Relaxed surfaces of Te3Bi3As (R3m)

Miller indices refer to the conventional cell with roughly a = 4.3 Å, c = 41.3 Å. A slab's termination, or an adsorbate's site, needn't be the most stable one. Unless it was free, the lattice is the bulk crystal's, which may come from another functional.

A (0001) slab (1 As, 3 Bi and 3 Te atoms), relaxed in r2SCAN+rVV10 with the first 3 atoms held:
7
Lattice="4.3323 0 0 -2.1662 3.7519 0 0 0 25.8374" pbc="T T F"
Te 2.166 1.251 10.958
Bi 0 0 12.683
Te 0 2.501 14.826
Bi 0 0 7.201
As 0 2.501 8.594
Bi 2.166 1.251 16.888
Te 0 0 18.624

A (11-20) slab (5 As, 15 Bi and 15 Te atoms), relaxed in r2SCAN+rVV10 with the first 7 atoms held:
35
Lattice="7.5038 0 0 2.5013 13.9944 0 0 0 23.1247" pbc="T T F"
Te 7.504 0.024 11.562
Bi 2.501 2.023 11.562
Te 5.003 3.805 11.562
Bi 7.504 6.422 11.562
As 2.501 7.799 11.562
Te 5.003 10.15 11.562
Bi 7.504 11.875 11.562
Bi 2.391 2.651 7.013
Te 5.012 3.888 7.09
Te 5.207 10.41 7.142
Te 9.869 13.958 7.211
Bi 7.663 6.386 7.634
As 2.421 7.937 7.651
Bi 7.479 11.989 8.106
Te 3.337 0.602 8.917
Bi 6.173 1.927 9.128
Bi 3.817 11.886 9.238
Te 1.133 4.004 9.311
Te 9.065 9.809 9.335
Bi 3.834 6.32 9.528
As 6.24 7.823 9.521
Bi 3.834 6.32 13.597
As 6.24 7.823 13.603
Te 1.133 4.004 13.813
Te 9.065 9.809 13.79
Bi 3.817 11.886 13.887
Bi 6.173 1.927 13.996
Te 3.337 0.602 14.208
Bi 7.479 11.989 15.019
Bi 7.663 6.386 15.491
As 2.421 7.937 15.474
Te 9.869 13.958 15.913
Te 5.012 3.888 16.034
Te 5.207 10.41 15.982
Bi 2.391 2.651 16.112

A (0001) slab (1 As, 3 Bi and 3 Te atoms), relaxed in r2SCAN+rVV10 with the first 3 atoms held:
7
Lattice="4.3323 0 0 -2.1662 3.7519 0 0 0 26.104" pbc="T T F"
Te 2.166 1.251 11.098
Bi 0 0 13.097
Te 0 2.501 14.879
Te 0 0 7.278
Bi 0 2.501 9.008
Bi 2.166 1.251 17.53
As 0 0 18.897

A (1 0 -1 10) slab (4 As, 12 Bi and 12 Te atoms), relaxed in r2SCAN+rVV10 with the first 10 atoms held:
28
Lattice="4.3323 0 0 0 18.7684 0 0 0 25.0312" pbc="T T F"
Te 0 4.504 10.839
Bi 2.166 2.341 11.094
Te 0 0.018 11.493
Bi 2.166 16.354 11.989
Te 0 14.235 12.206
Bi 0 9.789 12.825
As 2.166 11.649 12.84
Te 2.166 7.004 13.637
Bi 0 4.842 13.892
Te 2.166 2.518 14.291
As 2.166 6.639 7.598
Bi 0 4.856 7.792
Te 2.166 1.828 8.108
Bi 0 18.4 8.485
Te 2.166 16.153 8.897
Bi 0 13.58 9.082
Te 2.166 11.648 9.308
As 0 9.243 10.097
Bi 2.166 7.439 10.237
Bi 0 0.001 14.871
As 0 14.158 14.978
Te 2.166 16.706 15.15
Bi 2.166 12.414 15.448
Bi 2.166 7.694 16.529
Te 0 9.723 16.476
Te 0 5.169 16.935
Bi 2.166 2.868 17.397
Te 0 0.727 17.73

A (10-17) slab (4 As, 12 Bi and 12 Te atoms), relaxed in r2SCAN+rVV10 with the first 14 atoms held:
28
Lattice="4.3323 0 0 -2.1662 16.5071 0 0 0 24.3322" pbc="T T F"
Bi 2.166 7.434 10.411
Te 0 0.02 10.623
Bi 2.166 2.378 10.623
Te 2.166 11.921 10.554
Te 0 4.552 10.738
As 0 9.265 10.741
Bi 0 14.047 10.7
Bi 0 9.424 13.592
Te 0 13.911 13.735
Te 2.166 2.01 13.804
Bi 0 4.368 13.804
Te 2.166 6.542 13.919
As 2.166 11.255 13.921
Bi 2.166 16.037 13.881
Te 0 9.788 7.243
Bi 0 0.16 7.55
Bi 2.166 11.742 7.549
Te 2.166 2.395 7.608
Te 0 14.416 7.641
Bi 0 5.3 7.704
As 2.166 7.111 7.7
As 0 13.382 16.435
Bi 2.166 11.572 16.615
Bi 2.166 1.813 16.925
Te 0.001 4.172 16.859
Bi 2.166 6.707 16.891
Te 2.166 16.166 16.877
Te 0 8.722 17.154
